Relaxed structures: Fddd Sc2S3(001) on Fd-3m Si(110)

3 cells of Sc2S3(001) on 6 of Si(110), with [110] along [1-1-2]; the film is strained by +4.6% and +4.0% in the plane and −1.8% along its normal. The learned potential PET-MAD placed the film on the substrate, for up to three pairs of terminations. DFT then relaxed up to 6 Å on each side of the interface, with the rest of the substrate held and the rest of the film rigid, and the same atoms of each slab alone.

The interface (12 H, 72 S, 48 Sc and 144 Si atoms), relaxed in r2SCAN+rVV10:
276
Lattice="3.8403 5.431 0 -15.3612 10.862 0 0 0 57.6" pbc="T T F"
H 0.008 2.223 6.769
H -5.749 4.58 6.769
H -1.909 4.58 6.769
H 1.932 4.58 6.769
H -7.672 7.654 6.769
H -3.832 7.654 6.769
H 0.008 7.654 6.769
H -13.43 10.011 6.769
H -9.589 10.011 6.769
H -5.749 10.011 6.769
H -11.513 13.085 6.769
H -7.672 13.085 6.769
Si 0.008 1.355 7.986
Si -5.753 5.451 7.985
Si -1.913 5.451 7.985
Si 1.927 5.451 7.985
Si -7.672 6.786 7.986
Si -3.832 6.786 7.986
Si 0.008 6.786 7.986
Si -13.434 10.882 7.985
Si -9.593 10.882 7.985
Si -5.753 10.882 7.985
Si -11.513 12.217 7.986
Si -7.672 12.217 7.986
Si -3.834 2.723 9.885
Si 0.006 2.723 9.885
Si -5.754 4.077 9.884
Si -1.914 4.077 9.884
Si 1.927 4.077 9.884
Si -11.515 8.154 9.885
Si -7.675 8.154 9.885
Si -3.834 8.154 9.885
Si -13.434 9.508 9.884
Si -9.594 9.508 9.884
Si -5.754 9.508 9.884
Si -11.515 13.585 9.885
Si 0.004 1.359 11.798
Si -5.758 5.435 11.799
Si -1.918 5.435 11.799
Si 1.922 5.435 11.799
Si -7.677 6.79 11.798
Si -3.836 6.79 11.798
Si 0.004 6.79 11.798
Si -13.439 10.866 11.799
Si -9.598 10.866 11.799
Si -5.758 10.866 11.799
Si -11.517 12.221 11.798
Si -7.677 12.221 11.798
Si -3.84 2.716 13.712
Si 0 2.716 13.712
Si -5.76 4.073 13.712
Si -1.92 4.073 13.712
Si 1.92 4.073 13.712
Si -11.521 8.147 13.712
Si -7.681 8.146 13.712
Si -3.84 8.146 13.712
Si -13.441 9.504 13.712
Si -9.601 9.504 13.712
Si -5.76 9.504 13.712
Si -11.521 13.578 13.712
Si 0 1.358 15.632
Si -5.76 5.431 15.632
Si -1.92 5.431 15.632
Si 1.92 5.431 15.632
Si -7.681 6.789 15.632
Si -3.84 6.789 15.632
Si 0 6.789 15.632
Si -13.441 10.862 15.632
Si -9.601 10.862 15.632
Si -5.76 10.862 15.632
Si -11.521 12.22 15.632
Si -7.681 12.22 15.632
Si -3.84 2.715 17.552
Si 0 2.716 17.552
Si -5.76 4.073 17.552
Si -1.92 4.073 17.552
Si 1.92 4.073 17.552
Si -11.521 8.146 17.552
Si -7.681 8.146 17.552
Si -3.84 8.146 17.552
Si -13.441 9.504 17.552
Si -9.601 9.504 17.552
Si -5.76 9.504 17.552
Si -11.521 13.578 17.552
Si 0 1.358 19.473
Si -5.76 5.431 19.473
Si -1.92 5.431 19.473
Si 1.92 5.431 19.473
Si -7.681 6.789 19.473
Si -3.84 6.789 19.473
Si 0 6.789 19.473
Si -13.441 10.862 19.473
Si -9.601 10.862 19.473
Si -5.76 10.862 19.473
Si -11.521 12.22 19.473
Si -7.681 12.22 19.473
Si -3.84 2.715 21.393
Si 0 2.716 21.393
Si -5.76 4.073 21.393
Si -1.92 4.073 21.393
Si 1.92 4.073 21.393
Si -11.521 8.146 21.393
Si -7.681 8.146 21.393
Si -3.84 8.146 21.393
Si -13.441 9.504 21.393
Si -9.601 9.504 21.393
Si -5.76 9.504 21.393
Si -11.521 13.578 21.393
Si 0 1.358 23.313
Si -5.76 5.431 23.313
Si -1.92 5.431 23.313
Si 1.92 5.431 23.313
Si -7.681 6.789 23.313
Si -3.84 6.789 23.313
Si 0 6.789 23.313
Si -13.441 10.862 23.313
Si -9.601 10.862 23.313
Si -5.76 10.862 23.313
Si -11.521 12.22 23.313
Si -7.681 12.22 23.313
Si 0.04 2.763 25.218
Si -7.741 8.115 25.249
Si -0.006 8.146 25.194
Si -13.429 9.523 25.239
Si -5.803 9.451 25.214
Si -1.915 9.498 25.19
Si -7.698 13.564 25.239
Si -1.927 4.067 25.265
Si 1.974 4.105 25.252
Si -3.835 8.148 25.265
Si -9.633 9.51 25.255
Si -11.492 13.575 25.259
Si -5.744 5.488 27.033
Si -0.02 6.724 27.041
Si 2.014 5.575 27.115
Si -7.781 6.628 27.1
Si 0.118 1.486 27.167
Si -1.938 5.39 27.241
Si -3.826 6.82 27.24
Si -5.89 10.729 27.158
Si -13.419 10.848 27.181
Si -9.61 10.865 27.205
Si -11.523 12.238 27.222
Si -7.705 12.24 27.185
Si -5.701 4.248 28.934
Si -0.08 7.975 28.934
Si -1.933 3.797 29.018
Si 2.005 4.284 29.049
Si -7.781 7.934 29.015
Si -3.838 8.417 29.011
Si -9.707 9.286 28.977
Si -11.419 13.802 29.021
Si 0.176 2.759 29.181
Si -5.952 9.444 29.165
Si -13.34 9.675 29.224
Si -7.79 13.426 29.228
S 2.536 5.567 30.86
S -8.339 6.678 30.862
Sc -7.018 11.264 30.931
S -9.411 10.179 31.018
Sc -14.078 11.812 30.967
S -11.675 12.915 31.064
Sc -4.798 3.406 31.239
S -2.308 4.329 31.187
S -3.466 7.905 31.186
S 0.712 2.94 32.703
S -6.488 9.27 32.715
Sc -8.893 8.257 32.756
Sc -12.173 14.937 32.794
Sc -1.753 2.402 32.921
S -5.404 5.179 32.943
Sc -2.873 6.119 32.863
S -0.379 7.057 32.937
Sc -3.989 9.814 32.909
S -13.588 10.36 32.897
Sc -10.119 11.852 32.871
S -7.753 12.654 32.931
S 2.767 5.948 34.541
S -8.613 6.331 34.475
S -9.623 9.923 34.487
Sc -13.96 12.239 34.542
S -11.527 13.196 34.529
S -2.372 4.28 34.583
S -3.415 7.958 34.581
Sc -7.167 10.765 34.627
Sc -0.967 8.827 34.707
Sc -2.895 6.112 36.426
Sc -9.296 7.922 36.426
Sc -11.856 15.163 36.426
S 1.073 3.34 36.495
S -5.328 5.15 36.495
S -0.465 7.069 36.495
S -6.866 8.879 36.495
S -13.266 10.69 36.495
S -7.888 12.391 36.495
S -2.293 4.403 38.233
Sc 0.302 5.205 38.152
S 2.901 6.011 38.232
S -8.694 6.213 38.233
Sc -6.098 7.016 38.152
S -3.499 7.821 38.232
S -9.899 9.631 38.232
S -11.254 13.454 38.233
Sc -8.659 14.257 38.152
Sc -0.974 8.826 38.314
Sc -7.374 10.637 38.314
Sc -13.775 12.447 38.314
S 1.009 3.516 39.969
S -5.391 5.327 39.969
Sc -2.897 6.112 40.038
S -0.402 6.895 39.973
Sc -9.298 7.923 40.038
S -6.803 8.705 39.973
S -13.203 10.516 39.973
S -7.952 12.568 39.969
Sc -11.858 15.164 40.038
Sc 0.302 5.205 41.842
Sc -6.098 7.016 41.842
Sc -8.658 14.257 41.842
S -2.192 4.425 41.912
S 2.798 5.991 41.91
S -8.593 6.235 41.912
S -3.602 7.801 41.91
S -10.002 9.612 41.91
S -11.153 13.476 41.912
Sc -1.615 2.491 43.566
S 0.906 3.497 43.648
S -5.494 5.308 43.648
S -0.298 6.915 43.649
S -6.699 8.726 43.649
Sc -4.175 9.732 43.566
S -13.099 10.536 43.649
Sc -10.575 11.543 43.566
S -8.054 12.549 43.648
Sc -2.899 6.112 43.731
Sc -9.299 7.922 43.731
Sc -11.86 15.163 43.731
S -2.129 4.247 45.387
S -8.53 6.057 45.387
S 2.735 6.164 45.385
S -3.666 7.974 45.385
S -10.066 9.785 45.385
S -11.09 13.298 45.387
Sc 0.304 5.205 45.455
Sc -6.097 7.016 45.455
Sc -8.657 14.257 45.455
Sc -1.618 2.49 47.19
Sc -4.178 9.731 47.19
Sc -10.579 11.542 47.19
S 0.797 3.433 47.325
S -5.604 5.243 47.325
S -0.191 6.978 47.322
S -6.591 8.788 47.322
S -12.992 10.598 47.322
S -8.164 12.484 47.325
S -0.972 0.737 49.02
S -2.271 4.248 49.019
S -3.532 7.979 49.02
S -9.933 9.789 49.02
S -4.832 11.489 49.019
S -11.232 13.299 49.019
Sc -0.983 8.831 49.107
Sc -7.383 10.642 49.107
Sc -13.783 12.452 49.107
Sc 0.301 5.208 49.163
Sc -6.099 7.018 49.163
Sc -8.659 14.26 49.163
Sc -1.619 2.494 50.572
Sc -4.179 9.736 50.572
Sc -10.58 11.546 50.572
S 0.709 3.29 50.83
S -5.692 5.1 50.83
S -0.108 7.125 50.824
S -6.508 8.935 50.824
S -12.909 10.746 50.824
S -8.252 12.341 50.83

The strained slab of Fddd Sc2S3(001) alone (72 S and 48 Sc atoms), relaxed in r2SCAN+rVV10:
120
Lattice="3.8403 5.431 0 -15.3612 10.862 0 0 0 33.6" pbc="T T F"
S -0.749 0.778 6.92
S -2.483 4.186 6.919
S -3.309 8.019 6.921
S -9.709 9.83 6.92
S -5.043 11.428 6.919
S -11.443 13.238 6.92
Sc -0.976 8.819 7.165
Sc -7.377 10.63 7.164
Sc -13.777 12.441 7.165
Sc -1.617 2.484 8.639
Sc -2.895 6.103 8.58
Sc -9.295 7.914 8.579
Sc -4.177 9.725 8.638
Sc -10.578 11.535 8.639
Sc -11.854 15.156 8.58
S 0.938 3.327 8.727
S -5.463 5.136 8.726
S -0.33 7.069 8.725
S -6.73 8.88 8.725
S -13.13 10.69 8.725
S -8.023 12.378 8.727
S -0.834 0.631 10.422
S -2.395 4.331 10.422
S -3.394 7.873 10.421
S -9.794 9.683 10.421
S -4.955 11.573 10.422
S -11.356 13.383 10.422
Sc -0.975 8.818 10.562
Sc -7.375 10.629 10.562
Sc -13.776 12.439 10.562
Sc -2.893 6.104 12.286
Sc -9.293 7.914 12.286
Sc -11.854 15.155 12.286
S 1.075 3.331 12.355
S -5.326 5.142 12.355
S -0.463 7.061 12.355
S -6.864 8.871 12.355
S -13.264 10.681 12.355
S -7.886 12.383 12.355
Sc 0.304 5.197 14.012
Sc -6.096 7.007 14.012
Sc -8.657 14.249 14.012
S -2.291 4.394 14.093
S 2.904 6.002 14.092
S -8.692 6.205 14.093
S -3.497 7.813 14.092
S -9.897 9.623 14.092
S -11.252 13.446 14.093
Sc -0.972 8.818 14.174
Sc -7.372 10.628 14.174
Sc -13.773 12.439 14.174
S 1.011 3.508 15.829
S -5.389 5.318 15.829
S -0.4 6.887 15.833
S -6.801 8.697 15.833
S -13.201 10.507 15.833
S -7.95 12.56 15.829
Sc -2.895 6.104 15.898
Sc -9.296 7.915 15.898
Sc -11.856 15.156 15.898
Sc 0.304 5.197 17.702
Sc -6.096 7.008 17.702
Sc -8.656 14.249 17.702
S -2.19 4.416 17.772
S 2.801 5.983 17.77
S -8.591 6.227 17.772
S -3.6 7.793 17.77
S -10 9.603 17.77
S -11.151 13.468 17.772
Sc -1.613 2.483 19.426
Sc -4.173 9.724 19.426
Sc -10.573 11.534 19.426
S 0.909 3.489 19.508
S -5.492 5.299 19.508
S -0.296 6.907 19.509
S -6.697 8.717 19.509
S -13.097 10.528 19.509
S -8.052 12.541 19.508
Sc -2.897 6.103 19.591
Sc -9.297 7.914 19.591
Sc -11.858 15.155 19.591
S -2.127 4.238 21.247
S -8.528 6.049 21.247
S 2.737 6.156 21.245
S -3.663 7.966 21.245
S -10.064 9.776 21.245
S -11.088 13.29 21.247
Sc 0.306 5.197 21.315
Sc -6.095 7.007 21.315
Sc -8.655 14.249 21.315
Sc -1.616 2.482 23.05
Sc -4.176 9.723 23.05
Sc -10.577 11.534 23.05
S 0.799 3.424 23.186
S -5.601 5.235 23.186
S -0.189 6.97 23.182
S -6.589 8.78 23.182
S -12.989 10.59 23.182
S -8.162 12.476 23.186
S -0.97 0.729 24.88
S -2.269 4.24 24.879
S -3.53 7.971 24.88
S -9.931 9.781 24.88
S -4.83 11.481 24.879
S -11.23 13.291 24.879
Sc 0.303 5.2 25.023
Sc -6.097 7.01 25.023
Sc -0.98 8.823 24.967
Sc -7.381 10.633 24.967
Sc -13.781 12.444 24.967
Sc -8.657 14.252 25.023
Sc -1.617 2.486 26.432
Sc -4.177 9.727 26.432
Sc -10.578 11.538 26.432
S 0.711 3.282 26.69
S -5.689 5.092 26.69
S -0.106 7.117 26.684
S -6.506 8.927 26.684
S -12.906 10.738 26.684
S -8.25 12.333 26.69
